Relaxed point defects in ZnInAlO4 (Cmcm)

Each is one defect in a periodic cell, named by the atoms that it adds and removes. Nearby atoms may have rearranged, and its site needn't be the most stable one. Unless it was free, the lattice is the bulk crystal's, which may come from another functional.

One Zn vacancy (Al12In12O48Zn11, charge -2), loosely relaxed in r2SCAN:
83
Lattice="8.6564 -4.3984 0 0 8.7968 6.3475 0 -8.7968 6.3475" pbc="T T T"
O 4.419 -4.252 1.586
O 7.102 -4.298 1.586
Al 5.814 -3.057 1.586
Zn 2.917 -1.425 1.586
O 1.539 0.099 1.586
O 8.638 -6.485 3.039
O 5.713 -2.12 3.049
O 2.904 2.276 3.049
In 2.893 -4.39 3.169
In 5.808 0.001 3.154
In 0.002 0.053 3.161
O 5.743 -6.678 3.302
O 2.866 -2.275 3.302
O 8.632 -2.355 3.437
Al 8.655 -10.127 4.744
O 7.301 -8.915 4.721
O 1.356 -4.52 4.724
Al 2.911 -1.313 4.75
O 4.257 -0.118 4.748
Zn 2.844 -7.353 4.759
Al 5.745 -5.714 4.753
O 7.111 -4.554 4.782
O 4.4 -4.519 4.755
Zn 5.819 -2.957 4.759
Zn 0 -2.943 4.757
O 1.546 -0.152 4.789
O 7.3 -0.12 4.798
Zn 2.841 1.444 4.757
Al -0.001 3.067 4.776
Al 5.745 3.084 4.767
O 1.356 4.277 4.795
O 4.4 4.279 4.765
Zn -0.001 5.853 4.762
O 8.621 -11.149 6.084
O 5.747 -6.673 6.189
O 2.953 -2.276 6.188
O 5.742 2.118 6.218
O 2.864 6.521 6.218
In 8.655 -4.416 6.343
In 5.761 -0.005 6.344
O 0.013 2.117 6.256
In 2.893 4.407 6.349
In 5.81 -8.796 6.365
In 0.003 -8.743 6.358
In 2.854 -4.408 6.36
O 5.71 -10.916 6.472
O 2.901 -6.522 6.468
O 0.018 -2.139 6.491
O 5.805 -2.128 6.491
O 2.886 2.274 6.491
O 8.638 2.313 6.48
O 4.219 -8.646 7.933
O 7.179 -8.514 7.933
Al 2.835 -7.46 7.933
Zn 5.796 -5.897 7.934
O 4.441 -4.295 7.934
O 7.141 -4.292 7.934
O 1.497 -4.1 7.934
Al 0.004 -3.175 7.934
Al 5.782 -3.11 7.934
Zn 2.821 -1.51 7.933
Zn 8.651 -1.412 7.935
O 1.534 0.107 7.934
O 4.239 0.105 7.933
O 7.292 0.162 7.933
Al 2.886 1.293 7.933
Al 8.654 1.352 7.933
Zn 5.773 2.963 7.934
O 1.355 4.558 7.933
O 0.018 -2.139 9.376
O 5.805 -2.128 9.377
O 2.886 2.275 9.374
In 2.854 -4.408 9.507
In 8.655 -4.416 9.527
In 5.761 -0.004 9.522
O 0.015 2.117 9.612
O 5.75 -6.673 9.679
O 2.954 -2.276 9.679
O 7.112 -4.554 11.087
Zn 5.824 -2.956 11.109
Al 2.911 -1.314 11.118
O 1.546 -0.152 11.08
O 4.257 -0.119 11.119

One Zn vacancy (Al12In12O48Zn11, charge -1, atomic moments summing to 0.8 μB), loosely relaxed in r2SCAN:
83
Lattice="8.6564 -4.3984 0 0 8.7968 6.3475 0 -8.7968 6.3475" pbc="T T T"
In 0.001 0.013 0.012
O 7.126 -4.304 1.585
O 4.437 -4.241 1.584
Al 5.836 -3.068 1.583
Zn 2.902 -1.431 1.588
O 1.517 0.092 1.585
O 0.002 -2.111 3.038
O 5.799 -2.122 3.049
O 2.815 2.27 3.053
In 2.898 -4.391 3.166
In 0.001 0.014 3.162
In 5.799 0.017 3.151
O 5.759 -6.68 3.305
O 2.909 -2.275 3.304
O 8.643 -2.327 3.391
O 7.297 -8.921 4.736
Zn 2.878 -7.357 4.74
Al 0.001 -5.707 4.74
Al 5.748 -5.706 4.747
O 1.36 -4.521 4.73
Al 2.907 -1.306 4.749
O 4.26 -0.121 4.744
O 4.396 -4.52 4.757
O 7.116 -4.541 4.767
Zn 5.783 -2.958 4.77
Zn 0 -2.944 4.764
O 1.539 -0.14 4.771
O 7.296 -0.125 4.784
Zn 2.877 1.442 4.772
Zn 8.655 1.451 4.752
Al 0.001 3.089 4.785
Al 5.75 3.091 4.774
O 1.36 4.275 4.789
O 4.397 4.277 4.762
O 8.646 -11.123 6.133
O 5.697 -6.66 6.188
O 2.939 -2.266 6.186
O 0.013 2.111 6.237
O 5.76 2.117 6.217
O 2.908 6.523 6.221
In 8.655 -4.418 6.35
In 5.764 -0.007 6.35
In 5.798 -8.781 6.369
In 2.854 -4.392 6.362
In 2.897 4.406 6.352
O 5.806 -10.92 6.464
O 2.812 -6.529 6.46
O 8.65 -6.533 6.491
O 5.797 -2.128 6.491
O 2.897 2.279 6.494
O 0.005 6.684 6.478
O 4.202 -8.642 7.932
O 7.167 -8.506 7.932
Al 8.653 -7.569 7.933
Al 2.812 -7.471 7.931
Zn 5.809 -5.894 7.935
O 4.433 -4.301 7.934
O 7.135 -4.287 7.934
O 1.488 -4.096 7.933
Al 5.771 -3.109 7.932
Zn 2.823 -1.506 7.935
Zn 8.652 -1.437 7.939
O 1.535 0.113 7.935
O 4.243 0.11 7.933
O 7.301 0.142 7.934
Al 2.892 1.294 7.931
Zn 5.772 2.954 7.934
O 1.363 4.54 7.934
Al 0.004 5.726 7.932
O 8.652 -6.533 9.375
O 5.798 -2.127 9.373
O 2.895 2.28 9.369
In 2.852 -4.392 9.505
In 8.654 -4.42 9.518
In 5.763 -0.006 9.517
O 0.015 2.109 9.64
O 5.704 -6.661 9.681
O 2.94 -2.266 9.684
O 7.118 -4.54 11.104
Zn 5.783 -2.959 11.092
Al 2.906 -1.307 11.122
O 1.538 -0.14 11.098
O 4.26 -0.122 11.123

One Al vacancy (Al11In12O48Zn12, charge -3), loosely relaxed in r2SCAN:
83
Lattice="8.6564 -4.3984 0 0 8.7968 6.3475 0 -8.7968 6.3475" pbc="T T T"
O 4.398 -4.282 1.587
O 7.107 -4.291 1.587
Al 5.766 -3.098 1.587
Zn 2.841 -1.447 1.586
O 1.508 0.15 1.586
O 5.726 -2.15 3.044
O 0.021 -2.096 3.053
O 2.902 2.243 3.07
In 2.881 -4.404 3.189
In 8.646 -4.339 3.16
In 5.721 -0.004 3.174
O 5.805 -6.658 3.345
O 2.879 -2.274 3.321
O 8.63 -2.209 3.259
Zn 2.917 -7.354 4.734
O 4.427 -4.548 4.75
O 7.131 -4.48 4.742
O 1.53 -0.085 4.728
Al 0.004 3.138 4.716
Al 5.812 3.081 4.705
Zn 0.016 5.902 4.664
O 7.296 -8.898 4.754
Al 0.003 -5.659 4.806
Al 5.811 -5.716 4.816
O 1.368 -4.503 4.763
Zn 5.756 -2.946 4.773
Al 2.845 -1.327 4.802
O 4.234 -0.163 4.782
O 7.296 -0.102 4.768
Zn 2.919 1.444 4.787
O 4.428 4.249 4.772
O 1.369 4.294 4.757
Zn 0.016 -2.894 4.857
O 5.86 -6.697 6.233
O 2.745 -2.304 6.211
O 5.803 2.139 6.175
O 0.023 2.2 6.181
O 2.878 6.523 6.198
O 8.628 -11.006 6.264
In 5.722 -8.801 6.347
In 0.014 0.103 6.34
In 2.882 4.393 6.333
In 8.645 -13.136 6.36
In 2.961 -4.409 6.386
In 5.776 -0.01 6.357
O 5.725 -10.947 6.478
O 2.901 -6.555 6.451
O 8.638 -6.37 6.522
O 5.799 -2.137 6.491
O 2.888 2.267 6.51
O 0.021 6.701 6.467
Zn 8.635 -9.889 7.935
O 4.174 -8.709 7.934
O 7.091 -8.678 7.935
Al 2.892 -7.46 7.934
Zn 7.072 -6.522 7.934
O 1.517 -4.296 7.935
O 4.39 -4.233 7.934
O 7.202 -4.206 7.934
Al 5.75 -3.156 7.934
Zn 1.525 -2.192 7.933
O 7.339 0.147 7.934
O 1.503 0.167 7.934
O 4.412 0.302 7.935
Al 2.923 1.223 7.935
Zn 5.697 2.894 7.934
Zn 0.024 2.97 7.935
O 1.378 4.562 7.934
Al 0.013 5.748 7.934
O 8.638 -6.371 9.346
O 5.798 -2.137 9.377
O 2.887 2.267 9.36
In 2.962 -4.409 9.482
In 5.777 -0.009 9.512
In 0.013 0.104 9.527
O 5.861 -6.697 9.635
O 2.746 -2.303 9.656
O 0.024 2.2 9.689
O 7.132 -4.48 11.125
Zn 5.756 -2.946 11.096
Al 2.846 -1.327 11.065
O 4.234 -0.162 11.087
O 1.529 -0.087 11.139

One Al vacancy (Al11In12O48Zn12, charge -2, atomic moments summing to 0.9 μB), loosely relaxed in r2SCAN:
83
Lattice="8.6564 -4.3984 0 0 8.7968 6.3475 0 -8.7968 6.3475" pbc="T T T"
O 4.398 -4.292 1.587
O 7.11 -4.303 1.587
Al 5.767 -3.112 1.586
Zn 2.85 -1.46 1.586
O 1.518 0.145 1.587
O 5.736 -2.16 3.041
O 0.017 -2.089 3.058
O 2.938 2.232 3.071
In 2.882 -4.409 3.186
In 8.647 -4.335 3.155
In 5.725 -0.023 3.169
O 2.88 -2.278 3.331
O 8.645 -2.206 3.255
O 5.793 -6.66 3.358
Zn 2.908 -7.355 4.728
O 1.515 -0.087 4.743
Al 0.003 3.144 4.711
Al 5.817 3.089 4.705
O 1.369 4.303 4.747
Zn 0.009 5.892 4.684
O 7.293 -8.89 4.762
Al 0.002 -5.653 4.811
Al 5.815 -5.706 4.818
O 1.369 -4.494 4.773
O 4.426 -4.547 4.763
O 7.144 -4.483 4.755
Zn 0.008 -2.904 4.834
Zn 5.761 -2.947 4.77
Al 2.838 -1.317 4.797
O 4.234 -0.163 4.777
O 7.293 -0.094 4.759
Zn 2.908 1.444 4.792
O 4.427 4.248 4.759
O 2.692 -2.28 6.232
O 5.793 2.136 6.164
O 0.011 2.221 6.186
O 2.881 6.519 6.189
O 8.645 -11.003 6.266
O 5.924 -6.683 6.254
In 0.008 0.137 6.336
In 2.882 4.388 6.334
In 8.648 -13.132 6.365
In 5.725 -8.817 6.352
O 2.937 -6.565 6.449
In 2.954 -4.421 6.385
In 5.773 -0.01 6.362
O 5.737 -10.956 6.479
O 5.781 -2.143 6.49
O 2.867 2.261 6.512
O 0.019 6.707 6.461
O 8.647 -6.396 6.55
Zn 8.639 -9.89 7.935
O 4.188 -8.718 7.934
O 7.101 -8.665 7.935
Al 2.904 -7.472 7.934
Zn 7.089 -6.533 7.934
O 1.513 -4.278 7.935
O 4.376 -4.228 7.933
O 7.201 -4.233 7.934
Al 5.746 -3.164 7.934
Zn 1.541 -2.17 7.935
O 1.492 0.136 7.935
O 7.331 0.163 7.934
O 4.401 0.293 7.934
Al 2.914 1.215 7.935
Zn 5.703 2.881 7.935
Zn 0.014 3 7.935
O 1.377 4.574 7.934
Al 0.012 5.76 7.934
O 8.645 -6.394 9.316
O 5.782 -2.143 9.378
O 2.865 2.261 9.357
In 2.955 -4.421 9.483
In 5.773 -0.01 9.507
In 0.007 0.138 9.533
O 5.927 -6.686 9.617
O 2.693 -2.284 9.637
O 0.011 2.221 9.684
O 7.144 -4.483 11.113
Zn 5.76 -2.947 11.098
Al 2.839 -1.317 11.069
O 4.233 -0.162 11.092
O 1.515 -0.088 11.125

One In vacancy (Al12In11O48Zn12, charge -3), loosely relaxed in r2SCAN:
83
Lattice="8.6564 -4.3984 0 0 8.7968 6.3475 0 -8.7968 6.3475" pbc="T T T"
Zn 2.749 -1.43 1.513
O 4.352 -4.262 1.566
Al 5.723 -3.087 1.627
O 1.652 0.146 1.745
O 7.002 -4.254 1.754
In -0.001 -0.012 2.988
O 8.647 -6.558 3.067
O 5.711 -2.106 3.08
O 2.916 2.297 3.076
In 2.908 -4.401 3.163
In 5.76 -0.003 3.165
O 5.763 -6.672 3.26
O 2.873 -2.278 3.269
O 8.645 -2.256 3.292
O 7.309 -8.884 4.737
Al 0.02 -5.672 4.737
Al 5.789 -5.712 4.711
O 1.394 -4.481 4.737
Al 2.865 -1.313 4.715
Al 8.635 -1.274 4.721
Al 5.726 3.084 4.72
O 1.342 4.281 4.749
Zn 2.729 -7.362 4.843
O 4.438 -4.52 4.76
O 7.154 -4.534 4.754
Zn 5.834 -2.958 4.785
Zn 0.009 -2.928 4.797
O 1.498 -0.143 4.756
O 4.215 -0.127 4.761
O 7.256 -0.131 4.755
Zn 2.833 1.443 4.787
Zn 8.652 1.582 4.837
O 4.352 4.251 4.778
O 0.06 -6.593 6.143
O 5.843 -6.663 6.172
O 2.888 -2.273 6.176
O 8.619 -2.266 6.16
O 5.667 2.095 6.163
O 2.898 6.505 6.162
In 5.8 -8.796 6.35
In 2.898 -4.397 6.346
In 8.655 -4.397 6.347
In 5.757 -0.001 6.347
In 2.855 4.399 6.345
O 5.754 -10.902 6.532
O 2.986 -6.492 6.532
O 0.034 -2.13 6.535
O 5.764 -2.124 6.517
O 2.81 2.266 6.521
O 8.592 2.197 6.551
O 7.311 -8.677 7.945
O 4.303 -8.647 7.917
Zn 0.003 -5.978 7.857
Zn 5.821 -5.84 7.906
O 1.398 -4.265 7.939
O 4.439 -4.27 7.934
O 7.156 -4.253 7.938
Zn 8.645 -1.468 7.897
Zn 2.818 -1.44 7.91
O 1.5 0.138 7.94
O 4.216 0.123 7.933
Zn 5.929 2.964 7.851
Al 2.928 -7.482 7.975
Al 0.018 -3.123 7.973
Al 5.789 -3.084 7.979
O 7.26 0.084 7.956
Al 2.865 1.315 7.982
Al 8.633 1.275 7.957
O 1.345 4.487 7.956
O 0.009 -2.14 9.402
O 5.78 -2.119 9.424
O 2.891 2.275 9.434
In 2.894 -4.394 9.531
In 5.748 0.004 9.529
O 5.737 -6.694 9.617
O 2.943 -2.291 9.615
O 0.008 2.161 9.627
In 8.654 -4.384 9.706
O 7.001 -4.542 10.949
O 1.652 -0.142 10.94
Al 2.931 -1.31 11.067
O 4.303 -0.135 11.127
Zn 5.903 -2.967 11.18

One In vacancy (Al12In11O48Zn12, charge -2, atomic moments summing to 0.9 μB), loosely relaxed in r2SCAN:
83
Lattice="8.6564 -4.3984 0 0 8.7968 6.3475 0 -8.7968 6.3475" pbc="T T T"
O 4.353 -4.251 1.564
Al 5.742 -3.093 1.598
Zn 2.797 -1.417 1.581
O 7.002 -4.277 1.737
O 1.639 0.13 1.734
O 8.648 -6.553 3.035
In 8.65 -4.409 2.993
O 5.724 -2.097 3.039
O 2.909 2.302 3.038
In 2.905 -4.402 3.168
In 5.752 0.002 3.164
O 5.755 -6.683 3.303
O 2.879 -2.29 3.313
O 8.646 -2.269 3.322
O 7.3 -8.88 4.745
Al 0.004 -5.661 4.747
Al 5.785 -5.707 4.745
Zn 5.828 -2.961 4.742
Zn 2.825 1.438 4.742
Zn 2.804 -7.368 4.778
O 1.382 -4.496 4.758
O 4.429 -4.518 4.762
O 7.151 -4.537 4.754
Zn 0.009 -2.919 4.766
Al 2.864 -1.311 4.751
Al 8.642 -1.292 4.752
O 1.497 -0.143 4.755
O 4.219 -0.127 4.761
O 7.273 -0.131 4.755
Zn 8.651 1.504 4.761
Al 5.753 3.088 4.751
O 4.361 4.244 4.787
O 1.351 4.268 4.752
O 8.605 -10.952 6.212
O 5.789 -6.65 6.211
O 2.879 -2.267 6.214
O 8.645 -2.267 6.195
O 5.782 2.1 6.202
O 2.878 6.516 6.21
In 5.791 -8.78 6.348
In 8.655 -4.397 6.346
In 5.748 -0.011 6.342
In 2.862 4.382 6.347
In 2.907 -4.387 6.353
O 5.771 -10.913 6.483
O 2.874 -6.498 6.491
O 0.009 -2.129 6.5
O 5.775 -2.132 6.478
O 2.865 2.252 6.481
O 0.05 6.567 6.486
O 7.303 -8.664 7.941
O 4.291 -8.641 7.907
Al 2.901 -7.484 7.942
Zn 0.004 -5.897 7.938
O 1.381 -4.265 7.938
O 4.436 -4.272 7.931
O 7.157 -4.254 7.938
Al 0.012 -3.103 7.943
Al 5.79 -3.087 7.942
Zn 8.643 -1.478 7.929
O 1.503 0.139 7.939
O 4.224 0.12 7.93
O 7.272 0.098 7.938
Al 2.869 1.309 7.948
Zn 5.849 2.971 7.914
Zn 5.83 -5.837 7.951
Zn 2.828 -1.437 7.951
Al 8.65 1.263 7.951
O 1.353 4.482 7.951
O 0.009 -2.128 9.374
O 5.775 -2.109 9.38
O 2.899 2.285 9.389
In 2.903 -4.399 9.527
In 5.748 0.004 9.525
O 5.745 -6.699 9.655
O 2.93 -2.3 9.653
In 0.004 0.012 9.7
O 0.005 2.157 9.662
O 7.015 -4.526 10.959
O 1.651 -0.118 10.955
Zn 5.856 -2.98 11.113
Al 2.911 -1.303 11.094
O 4.3 -0.146 11.13

One interstitial O atom (Al12In12O49Zn12, charge -2), loosely relaxed in r2SCAN:
85
Lattice="8.6564 -4.3984 0 0 8.7968 6.3475 0 -8.7968 6.3475" pbc="T T T"
O 4.414 -4.284 1.584
O 7.115 -4.262 1.583
Al 5.754 -3.082 1.584
Zn 2.896 -1.335 1.582
O 1.537 0.184 1.584
O 8.652 -6.507 3.035
O 5.666 -2.119 3.027
In 2.899 -4.403 3.182
In 0.05 0.032 3.157
In 5.77 -0.014 3.176
O 2.448 2.153 3.222
O 5.782 -6.676 3.282
O 2.859 -2.28 3.252
O 8.417 -2.277 3.315
Zn 2.869 -7.411 4.665
Al 5.809 -5.725 4.736
O 1.373 -4.534 4.736
Zn 5.832 -2.952 4.742
Al 2.862 -1.348 4.72
Al 0.026 3.077 4.749
Zn 0.083 5.851 4.74
O 7.334 -8.91 4.756
Al 0.025 -5.72 4.765
O 4.454 -4.539 4.758
O 7.154 -4.535 4.752
Zn 0.08 -2.946 4.775
O 1.495 -0.182 4.768
O 4.236 -0.172 4.784
O 7.335 -0.114 4.758
Al 5.809 3.072 4.778
O 1.374 4.264 4.778
O 4.455 4.258 4.757
Zn 2.865 1.386 4.853
O 5.824 -6.734 6.13
O 2.723 -2.349 6.098
O 8.41 -11.074 6.198
O 0.094 2.099 6.203
O 5.78 2.12 6.232
In 5.771 -8.81 6.342
O 2.44 -6.646 6.295
In 5.818 0.026 6.327
In 2.902 4.394 6.331
O 2.856 6.517 6.261
In 0.052 -8.765 6.357
In 2.974 -4.504 6.413
O 5.983 -2.06 6.427
In 0.017 -0.029 6.355
O 5.663 -10.914 6.49
O 8.588 -6.526 6.503
O 2.949 2.263 6.533
O 8.653 2.29 6.479
O 7.273 -8.679 7.932
O 4.234 -8.601 7.931
Al 8.655 -7.513 7.933
Al 2.956 -7.248 7.931
Zn 0.02 -5.876 7.931
Zn 5.871 -5.94 7.933
O 3.981 -5.743 7.928
O 1.315 -4.316 7.932
O 7.054 -4.279 7.931
O 4.189 -3.383 7.931
Al 5.843 -2.945 7.933
Zn 3.096 -1.692 7.93
O 4.271 0.045 7.931
O 1.523 0.103 7.931
O 7.339 0.135 7.93
Al 2.906 1.231 7.933
Zn 0.06 2.949 7.93
Zn 5.775 2.97 7.93
O 1.376 4.525 7.929
Al 0.032 5.726 7.931
O 2.948 2.263 9.333
O 8.588 -6.525 9.361
In 2.977 -4.503 9.449
O 5.981 -2.061 9.439
In 0.016 -0.028 9.507
In 5.818 0.026 9.532
O 5.825 -6.735 9.733
O 0.093 2.101 9.657
O 2.724 -2.347 9.762
O 7.154 -4.536 11.11
Zn 5.836 -2.952 11.124
Al 2.862 -1.347 11.141
O 1.495 -0.183 11.093
O 4.237 -0.172 11.079

One interstitial O atom (Al12In12O49Zn12, charge -1, atomic moments summing to 0.9 μB), loosely relaxed in r2SCAN:
85
Lattice="8.6564 -4.3984 0 0 8.7968 6.3475 0 -8.7968 6.3475" pbc="T T T"
In 0.023 0.011 0.017
O 4.416 -4.277 1.583
O 7.124 -4.265 1.586
Al 5.762 -3.085 1.593
Zn 2.885 -1.37 1.602
O 1.541 0.178 1.603
O 0.002 -2.113 3.049
O 5.702 -2.12 3.037
In 2.901 -4.403 3.177
In 0.029 0.022 3.169
In 5.766 -0.005 3.175
O 2.589 2.21 3.224
O 5.778 -6.668 3.251
O 2.874 -2.285 3.279
O 8.497 -2.273 3.313
Zn 2.888 -7.425 4.663
Al 0.023 -5.718 4.747
Al 5.808 -5.723 4.709
Al 2.869 -1.32 4.724
Al 5.793 3.079 4.74
O 4.435 4.265 4.746
O 7.335 -8.924 4.753
O 4.436 -4.553 4.769
O 1.381 -4.536 4.753
O 7.145 -4.526 4.752
Zn 5.803 -2.955 4.758
Zn 0.047 -2.949 4.784
O 1.503 -0.154 4.763
O 4.242 -0.148 4.773
O 7.315 -0.112 4.755
Al 0.006 3.081 4.759
O 1.357 4.266 4.789
Zn 0.055 5.851 4.756
Zn 2.865 1.401 4.876
O 5.872 -6.763 6.08
O 2.771 -2.287 6.133
O 8.563 -11.077 6.199
O 0.066 2.101 6.208
O 5.783 2.117 6.189
In 5.776 -8.832 6.342
O 2.498 -6.647 6.337
In 5.801 0.018 6.337
In 2.893 4.396 6.339
O 2.893 6.517 6.267
In 2.927 -4.397 6.377
O 5.917 -2.073 6.448
In 0.017 -0.022 6.357
O 5.749 -10.928 6.488
O 8.617 -6.522 6.51
O 0.014 6.686 6.492
O 2.939 2.273 6.552
O 3.949 -5.847 7.683
Zn 8.642 -10.257 7.935
O 7.28 -8.674 7.935
O 4.238 -8.637 7.93
Zn 5.892 -5.953 7.856
O 1.327 -4.309 7.929
O 7.044 -4.29 7.926
Al 0.004 -3.106 7.942
Al 5.822 -2.968 7.946
O 1.522 0.094 7.943
O 4.264 0.053 7.942
O 7.332 0.136 7.926
Al 2.896 1.236 7.948
Zn 0.051 2.953 7.928
Zn 5.762 2.967 7.891
O 1.375 4.526 7.94
Al 0.027 5.722 7.944
Al 2.938 -7.339 7.986
O 4.176 -3.502 7.988
Zn 3.092 -1.673 7.96
O 8.575 -6.527 9.378
O 5.945 -2.06 9.434
O 2.936 2.265 9.353
In 2.915 -4.461 9.485
In 0.013 -0.024 9.512
In 5.818 0.028 9.529
O 0.08 2.099 9.649
O 5.765 -6.691 9.656
O 2.716 -2.319 9.765
O 7.145 -4.532 11.104
Zn 5.793 -2.957 11.11
O 1.505 -0.154 11.121
O 4.24 -0.165 11.092
Al 2.86 -1.337 11.157

One interstitial Zn atom (Al12In12O48Zn13, charge +2), loosely relaxed in r2SCAN:
85
Lattice="8.6564 -4.3984 0 0 8.7968 6.3475 0 -8.7968 6.3475" pbc="T T T"
O 4.422 -4.265 1.581
O 7.153 -4.265 1.582
Al 5.787 -3.092 1.582
Zn 2.87 -1.506 1.578
O 1.525 0.085 1.582
O 2.938 2.241 3.024
O 5.789 -2.152 3.054
O 0.01 -2.125 3.053
In 2.927 -4.403 3.175
In 5.707 -0.051 3.181
In 0.003 -0.016 3.169
O 5.781 -6.624 3.316
O 0.057 2.096 3.321
O 2.909 -2.28 3.358
Zn 2.897 -7.365 4.742
O 7.328 -0.109 4.711
Al 0.023 3.097 4.742
Al 5.782 3.093 4.725
O 1.386 4.279 4.74
Zn 0.046 5.853 4.738
O 7.33 -8.908 4.801
Al 0.023 -5.702 4.77
Al 5.782 -5.704 4.785
O 1.386 -4.519 4.772
O 4.422 -4.518 4.807
O 7.132 -4.509 4.785
Zn 0.044 -2.945 4.778
Zn 5.764 -2.943 4.784
Al 2.904 -1.32 4.813
O 1.534 -0.155 4.794
O 4.272 -0.152 4.826
Zn 2.9 1.433 4.765
O 2.905 6.514 6.147
O 0.056 -6.701 6.191
O 5.839 -6.718 6.207
O 8.589 -2.232 6.214
O 5.778 2.173 6.194
In 5.708 -8.847 6.327
In 2.884 -4.456 6.347
In 8.647 -4.333 6.298
O 2.905 -2.248 6.348
In 5.905 0.092 6.316
In 2.926 4.393 6.335
In 0.003 8.781 6.345
O 5.786 -10.948 6.459
O 2.94 -6.559 6.484
O 2.862 2.27 6.481
O 0.008 6.672 6.462
O 0.089 -2.136 6.561
O 5.722 -2.109 6.565
Zn 8.647 -10.338 7.93
O 7.209 -8.807 7.93
O 4.229 -8.718 7.928
Al 8.459 -7.62 7.931
Al 2.876 -7.534 7.929
Zn 5.689 -5.926 7.928
O 7.214 -4.391 7.93
O 1.319 -4.266 7.928
O 4.463 -4.257 7.929
Al 5.963 -3.203 7.931
Zn 1.704 -1.766 7.925
Zn 4.088 -1.696 7.927
O 7.352 0.144 7.931
O 1.492 0.182 7.929
O 4.37 0.22 7.931
Al 2.922 1.294 7.929
Zn 0.116 2.993 7.931
Zn 5.782 2.97 7.93
O 1.414 4.565 7.929
Al 0.047 5.734 7.932
O 0.088 -2.138 9.3
O 5.723 -2.111 9.296
O 2.863 2.271 9.375
In 2.884 -4.453 9.51
O 2.903 -2.248 9.506
In 5.904 0.09 9.547
In 8.648 -4.335 9.56
O 8.592 -2.235 9.645
O 5.839 -6.718 9.65
Al 2.904 -1.321 11.041
O 4.271 -0.152 11.033
O 4.421 -4.518 11.051
O 7.132 -4.51 11.074
Zn 5.764 -2.942 11.077
O 1.533 -0.156 11.066

One interstitial Al atom (Al13In12O48Zn12, charge +3), loosely relaxed in r2SCAN:
85
Lattice="8.6564 -4.3984 0 0 8.7968 6.3475 0 -8.7968 6.3475" pbc="T T T"
O 4.369 -4.323 1.584
O 7.067 -4.33 1.585
Al 5.714 -3.145 1.585
Zn 2.739 -1.566 1.579
O 1.365 -0.055 1.583
O 3.013 2.297 2.878
O 5.808 -2.152 3.02
O 8.641 -6.552 3.055
In 8.516 -4.458 3.199
In 2.853 -4.408 3.173
In 5.74 -0.052 3.157
O 2.929 -2.282 3.312
O 0.094 2.076 3.284
O 5.759 -6.675 3.409
Al 2.88 -1.282 4.737
Al 8.643 -1.294 4.705
O 1.533 -0.086 4.696
O 4.244 -0.094 4.715
O 7.267 -0.116 4.684
Zn 2.905 1.476 4.714
Zn 8.608 1.466 4.732
Al 5.735 3.096 4.654
O 1.331 4.302 4.713
O 4.372 4.262 4.709
Al 8.642 -10.09 4.807
O 7.267 -8.911 4.83
Zn 2.902 -7.321 4.802
Zn 8.61 -7.329 4.787
O 1.331 -4.493 4.8
O 4.373 -4.534 4.806
Zn 5.757 -2.951 4.77
Al 5.735 -5.701 4.861
O 7.114 -4.546 4.852
O 5.757 2.122 6.106
O 0.091 -6.72 6.229
O 2.793 -2.206 6.219
O 8.617 -2.198 6.182
O 2.928 6.512 6.196
In 2.848 -4.295 6.306
In 5.775 -0.009 6.334
In 0.126 0.12 6.311
In 8.515 4.34 6.317
In 2.853 4.388 6.342
In 5.741 -8.848 6.358
O 2.853 2.281 6.446
O 5.807 -10.949 6.497
O 5.668 -6.556 6.481
O 5.661 -2.145 6.5
O 8.64 2.246 6.463
O 3.013 -6.5 6.637
O 8.554 -6.496 6.565
Zn 8.477 -10.31 7.931
O 7.311 -8.65 7.931
O 4.201 -8.418 7.931
Al 2.504 -7.594 7.932
Al 4.497 -6.311 7.931
Zn 6.983 -6.014 7.933
O 1.425 -4.358 7.931
O 4.43 -4.442 7.931
O 7.271 -4.122 7.932
Al 0.154 -3.187 7.933
Al 5.768 -3.148 7.931
Zn 2.996 -1.371 7.929
Zn 8.632 -1.424 7.931
O 7.259 0.135 7.932
O 1.558 0.162 7.931
O 4.276 0.201 7.931
Al 8.625 1.304 7.933
Al 2.901 1.362 7.931
Zn 5.709 2.866 7.932
O 1.347 4.546 7.931
O 8.553 -6.498 9.302
O 5.666 -6.556 9.382
O 5.66 -2.146 9.364
O 2.852 2.281 9.417
In 5.775 -0.009 9.529
In 2.848 -4.295 9.556
O 2.792 -2.206 9.64
In 0.124 0.119 9.552
O 8.618 -2.199 9.678
O 7.112 -4.544 11.013
Zn 5.755 -2.951 11.094
Al 2.88 -1.283 11.122
O 4.244 -0.094 11.147
O 1.532 -0.089 11.165
